Relaxed surfaces of Zr2N4C (P63/mmc)

Miller indices refer to the conventional cell with roughly a = 3.6 Å, c = 16.1 Å. A slab's termination, or an adsorbate's site, needn't be the most stable one. Unless it was free, the lattice is the bulk crystal's, which may come from another functional.

A (10-10) slab (8 C, 32 N and 16 Zr atoms), relaxed in r2SCAN:
56
Lattice="3.5509 0 0 0 16.1105 0 0 0 27.3008" pbc="T T F"
N 0 2.797 7.619
C 0 4.028 7.594
N 0 5.258 7.619
N 1.775 8.639 8.394
N 1.775 15.527 8.394
Zr 1.775 1.447 8.612
Zr 1.775 6.608 8.612
Zr 0 9.176 9.429
Zr 0 14.989 9.429
N 0 0.984 9.631
N 0 7.071 9.631
N 1.775 10.849 10.312
C 1.775 12.083 10.313
N 1.775 13.317 10.312
N 1.775 2.805 10.7
C 1.775 4.028 10.694
N 1.775 5.25 10.7
N 0 8.882 11.543
N 0 15.284 11.543
Zr 0 1.362 11.684
Zr 0 6.693 11.684
Zr 1.775 9.371 12.555
Zr 1.775 14.795 12.555
N 1.775 0.858 12.677
N 1.775 7.197 12.677
N 0 10.857 13.563
C 0 12.083 13.56
N 0 13.308 13.563
N 0 2.802 13.738
C 0 4.028 13.741
N 0 5.253 13.738
N 1.775 8.914 14.624
N 1.775 15.252 14.624
Zr 1.775 1.316 14.746
Zr 1.775 6.74 14.746
Zr 0 9.418 15.616
Zr 0 14.748 15.616
N 0 0.826 15.758
N 0 7.229 15.758
N 1.775 10.861 16.601
C 1.775 12.083 16.607
N 1.775 13.305 16.601
N 1.775 2.794 16.988
C 1.775 4.028 16.988
N 1.775 5.261 16.988
N 0 9.039 17.669
N 0 15.126 17.669
Zr 0 1.121 17.872
Zr 0 6.934 17.872
Zr 1.775 9.503 18.689
Zr 1.775 14.663 18.689
N 1.775 0.583 18.907
N 1.775 7.472 18.907
N 0 10.852 19.682
C 0 12.083 19.706
N 0 13.314 19.682

A (10-10) slab (8 C, 32 N and 16 Zr atoms), relaxed in r2SCAN with the first 18 atoms held:
56
Lattice="3.5509 0 0 0 16.1105 0 0 0 26.2757" pbc="T T F"
N 1.775 0.852 11.6
N 1.775 7.204 11.6
Zr 1.775 9.384 11.6
Zr 1.775 14.782 11.6
N 0 2.802 12.625
C 0 4.028 12.625
N 0 5.253 12.625
N 0 10.857 12.625
C 0 12.083 12.625
N 0 13.309 12.625
Zr 1.775 1.329 13.65
Zr 1.775 6.726 13.65
N 1.775 8.907 13.65
N 1.775 15.259 13.65
N 0 0.852 14.675
N 0 7.204 14.675
Zr 0 9.384 14.675
Zr 0 14.782 14.675
N 1.775 8.79 7.43
N 1.775 15.376 7.43
Zr 1.775 1.238 7.596
Zr 1.775 6.817 7.596
N 0 0.973 8.538
N 0 7.082 8.538
Zr 0 9.296 8.499
Zr 0 14.87 8.499
N 1.775 10.855 9.303
C 1.775 12.083 9.308
N 1.775 13.31 9.303
N 1.775 2.803 9.606
C 1.775 4.028 9.599
N 1.775 5.252 9.606
N 0 8.895 10.517
N 0 15.27 10.517
Zr 0 1.382 10.663
Zr 0 6.673 10.663
N 1.775 2.798 15.645
N 1.775 5.258 15.645
N 1.775 10.86 15.588
C 1.775 12.083 15.595
N 1.775 13.306 15.588
C 1.775 4.028 15.657
N 0 9.035 16.67
N 0 15.131 16.67
Zr 0 1.248 16.873
Zr 0 6.807 16.873
Zr 1.775 9.481 17.686
Zr 1.775 14.685 17.686
N 1.775 0.582 17.809
N 1.775 7.473 17.809
N 0 2.811 18.374
C 0 4.028 18.357
N 0 5.244 18.374
N 0 10.852 18.657
C 0 12.083 18.682
N 0 13.313 18.657

A (11-20) slab (12 C, 48 N and 24 Zr atoms), relaxed in r2SCAN with the first 28 atoms held:
84
Lattice="6.1504 0 0 0 16.1105 0 0 0 23.8773" pbc="T T F"
N 4.1 0.852 11.051
Zr 2.05 1.329 11.051
N 0 2.802 11.051
C 0 4.028 11.051
N 0 5.253 11.051
Zr 2.05 6.726 11.051
N 4.1 7.204 11.051
N 2.05 8.907 11.051
Zr 4.1 9.384 11.051
N 0 10.857 11.051
C 0 12.083 11.051
N 0 13.309 11.051
Zr 4.1 14.782 11.051
N 2.05 15.259 11.051
N 1.025 0.852 12.826
Zr 5.125 1.329 12.826
N 3.075 2.802 12.826
C 3.075 4.028 12.826
N 3.075 5.253 12.826
Zr 5.125 6.726 12.826
N 1.025 7.204 12.826
N 5.125 8.907 12.826
Zr 1.025 9.384 12.826
N 3.075 10.857 12.826
C 3.075 12.083 12.826
N 3.075 13.309 12.826
Zr 1.025 14.782 12.826
N 5.125 15.259 12.826
N 1.306 2.806 6.393
C 1.314 4.028 6.379
N 1.306 5.249 6.393
N 4.844 10.861 6.393
C 4.837 12.083 6.379
N 4.844 13.304 6.393
N 4.167 0.83 7.464
Zr 2.177 1.272 7.527
Zr 2.177 6.783 7.527
N 4.167 7.225 7.464
N 1.984 8.886 7.464
Zr 3.974 9.327 7.527
Zr 3.974 14.839 7.527
N 1.984 15.28 7.464
N 1.019 0.925 9.256
Zr 5.089 1.26 9.251
N 3.147 2.8 9.263
C 3.143 4.028 9.253
N 3.147 5.255 9.263
Zr 5.089 6.795 9.251
N 1.019 7.13 9.256
N 5.131 8.981 9.256
Zr 1.062 9.316 9.251
N 3.003 10.856 9.263
C 3.007 12.083 9.253
N 3.003 13.31 9.263
Zr 1.062 14.85 9.251
N 5.131 15.185 9.256
N 4.094 0.925 14.621
Zr 2.014 1.26 14.626
N 0.072 2.8 14.615
C 0.068 4.028 14.624
N 0.072 5.255 14.615
Zr 2.014 6.795 14.626
N 4.094 7.13 14.621
N 2.056 8.981 14.621
Zr 4.137 9.316 14.626
N 6.078 10.856 14.615
C 6.082 12.083 14.624
N 6.078 13.31 14.615
Zr 4.137 14.85 14.626
N 2.056 15.185 14.621
N 1.091 0.83 16.414
Zr 5.252 1.272 16.35
Zr 5.252 6.783 16.35
N 1.091 7.225 16.414
N 5.059 8.886 16.414
Zr 0.899 9.327 16.35
Zr 0.899 14.839 16.35
N 5.059 15.28 16.414
N 4.381 2.806 17.484
C 4.389 4.028 17.498
N 4.381 5.249 17.484
N 1.769 10.861 17.484
C 1.762 12.083 17.498
N 1.769 13.304 17.484

A (21-30) slab (18 C, 72 N and 36 Zr atoms), relaxed in r2SCAN:
126
Lattice="9.3949 0 0 0 16.1105 0 0 0 25.4608" pbc="T T F"
N 1.24 2.805 6.686
C 1.25 4.028 6.675
N 1.24 5.251 6.686
N 4.745 10.86 7.21
C 4.74 12.083 7.199
N 4.745 13.305 7.21
N 1.791 8.834 7.798
N 1.791 15.332 7.798
Zr 2.025 1.285 7.932
Zr 2.025 6.77 7.932
N 3.973 0.773 8.229
N 3.973 7.283 8.229
Zr 3.737 9.37 8.285
Zr 3.737 14.796 8.285
N 6.305 2.801 8.736
C 6.307 4.028 8.726
N 6.305 5.254 8.736
N 7.906 8.754 8.979
N 7.906 15.411 8.979
Zr 7.914 1.328 9.217
Zr 7.914 6.727 9.217
Zr 0.527 9.225 9.348
Zr 0.527 14.941 9.348
N 0.577 1.036 9.441
N 0.577 7.019 9.441
N 2.513 10.855 9.714
C 2.52 12.083 9.703
N 2.513 13.311 9.714
N 2.764 2.802 9.82
C 2.768 4.028 9.81
N 2.764 5.253 9.82
Zr 4.644 1.287 10.091
Zr 4.644 6.768 10.091
N 4.674 9.03 10.158
N 4.674 15.136 10.158
Zr 6.705 9.322 10.597
Zr 6.705 14.844 10.597
N 6.635 0.855 10.715
N 6.635 7.2 10.715
N 8.635 10.854 10.827
C 8.638 12.083 10.829
N 8.635 13.311 10.827
N 8.632 2.803 11.103
C 8.622 4.028 11.098
N 8.632 5.252 11.103
N 1.32 8.845 11.279
N 1.32 15.321 11.279
Zr 1.349 1.369 11.392
Zr 1.349 6.687 11.392
N 3.379 0.84 11.737
N 3.379 7.215 11.737
Zr 3.321 9.381 11.759
Zr 3.321 14.785 11.759
N 5.355 10.857 12.189
C 5.354 12.083 12.193
N 5.355 13.309 12.189
N 5.403 2.803 12.332
C 5.403 4.028 12.338
N 5.403 5.253 12.332
N 7.386 8.911 12.545
N 7.386 15.255 12.545
Zr 7.363 1.33 12.63
Zr 7.363 6.725 12.63
Zr 0.019 9.386 12.831
Zr 0.019 14.78 12.831
N 9.391 0.856 12.916
N 9.391 7.2 12.916
N 1.978 10.858 13.128
C 1.978 12.083 13.123
N 1.978 13.308 13.128
N 2.027 2.802 13.271
C 2.028 4.028 13.268
N 2.027 5.253 13.271
Zr 4.06 1.326 13.702
Zr 4.06 6.729 13.702
N 4.003 8.896 13.724
N 4.003 15.27 13.724
Zr 6.032 9.424 14.069
Zr 6.032 14.742 14.069
N 6.062 0.79 14.182
N 6.062 7.265 14.182
N 8.144 10.858 14.358
C 8.155 12.083 14.363
N 8.144 13.307 14.358
N 8.141 2.799 14.634
C 8.139 4.028 14.632
N 8.141 5.256 14.634
N 0.747 8.91 14.746
N 0.747 15.256 14.746
Zr 0.676 1.266 14.864
Zr 0.676 6.789 14.864
N 2.708 0.974 15.303
N 2.708 7.081 15.303
Zr 2.738 9.343 15.37
Zr 2.738 14.823 15.37
N 4.617 10.857 15.64
N 4.617 13.309 15.64
N 4.869 2.799 15.747
N 4.869 5.256 15.747
C 4.613 12.083 15.651
C 4.861 4.028 15.758
N 6.805 9.091 16.02
N 6.805 15.074 16.02
Zr 6.854 1.17 16.112
Zr 6.854 6.885 16.112
Zr 8.862 9.384 16.244
Zr 8.862 14.782 16.244
N 8.87 0.699 16.482
N 8.87 7.356 16.482
N 1.077 10.856 16.725
C 1.075 12.083 16.734
N 1.077 13.309 16.725
Zr 3.645 1.315 17.176
Zr 3.645 6.741 17.176
N 3.409 8.828 17.231
N 3.409 15.338 17.231
Zr 5.356 9.34 17.528
Zr 5.356 14.826 17.528
N 5.591 0.779 17.663
N 5.591 7.277 17.663
N 2.636 2.805 18.251
C 2.642 4.028 18.262
N 2.636 5.25 18.251
N 6.142 10.86 18.775
C 6.132 12.083 18.785
N 6.142 13.306 18.775

A (20-21) slab (14 C, 56 N and 28 Zr atoms), relaxed in r2SCAN with the first 42 atoms held:
98
Lattice="3.5509 0 0 1.7755 32.3674 0 0 0 26.8501" pbc="T T F"
N 1.775 31.13 11.235
N 1.775 10.516 11.327
Zr 3.551 0.933 11.442
C 1.775 11.736 11.443
N 3.551 23.014 11.49
N 1.775 12.956 11.56
Zr 3.551 25.184 11.697
Zr 3.551 6.306 11.955
N 1.775 18.535 12.092
N 3.551 8.477 12.162
C 1.775 19.755 12.208
Zr 3.551 30.558 12.21
N 1.775 20.975 12.325
N 1.775 0.361 12.417
N 3.551 14.8 12.765
N 1.775 26.553 12.857
N 1.775 6.684 13.02
Zr 3.551 16.971 12.972
C 1.775 27.774 12.974
N 1.775 28.994 13.09
Zr 1.775 8.855 13.227
Zr 3.551 22.344 13.485
N 3.551 2.205 13.623
C 3.551 3.425 13.739
Zr 1.775 14.228 13.74
N 3.551 24.515 13.692
N 3.551 4.645 13.855
N 1.775 16.398 13.947
N 3.551 30.838 14.296
N 3.551 10.224 14.388
Zr 1.775 0.641 14.503
C 3.551 11.444 14.504
N 3.551 12.664 14.621
N 1.775 22.722 14.551
Zr 1.775 24.892 14.758
Zr 1.775 6.014 15.016
N 1.775 8.185 15.223
N 3.551 18.242 15.153
C 3.551 19.463 15.27
Zr 1.775 30.266 15.271
N 3.551 20.683 15.386
N 3.551 0.069 15.478
N 3.551 2.811 7.585
C 3.551 4.029 7.711
N 3.55 5.258 7.885
N 3.55 31.686 8.028
Zr 1.775 1.272 8.402
Zr 1.775 6.525 8.941
N 1.775 8.612 9
Zr 1.775 30.985 9.077
N 3.551 18.822 9.193
C 3.551 20.065 9.254
N 3.551 0.753 9.405
N 3.551 21.283 9.358
N 1.775 15.293 9.636
N 3.55 29.489 9.729
N 3.551 6.919 9.998
Zr 1.775 17.364 9.971
Zr 3.551 9.009 10.079
C 3.55 28.287 10.136
Zr 1.775 22.678 10.462
Zr 3.551 14.701 10.617
N 1.775 24.682 10.603
N 3.551 27.179 10.572
N 1.775 2.539 10.673
C 1.775 3.752 10.743
N 1.775 4.983 10.832
N 3.551 16.767 10.932
N 1.776 14.473 15.806
N 3.551 26.256 15.941
Zr 1.776 16.591 16.038
C 3.551 27.473 16.045
N 3.551 6.432 16.12
N 3.551 28.697 16.141
Zr 3.551 8.687 16.206
Zr 1.776 22.185 16.599
N 1.776 24.283 16.744
Zr 3.552 13.992 16.779
N 1.776 1.887 16.963
C 1.776 3.1 17.019
N 1.776 4.345 17.088
N 3.552 16.004 17.072
N 1.776 30.435 17.33
N 1.776 10.061 17.391
C 1.778 11.292 17.546
Zr 3.551 0.114 17.661
N 1.778 12.509 17.684
N 3.551 22.559 17.707
Zr 3.551 24.621 17.787
Zr 3.552 5.753 18.04
N 3.552 8.024 18.267
Zr 3.551 29.84 18.275
N 3.551 31.881 18.653
N 1.776 25.918 18.911
C 1.776 27.142 19.024
N 1.776 28.377 19.093
N 1.777 6.179 19.167
Zr 1.777 8.136 19.221
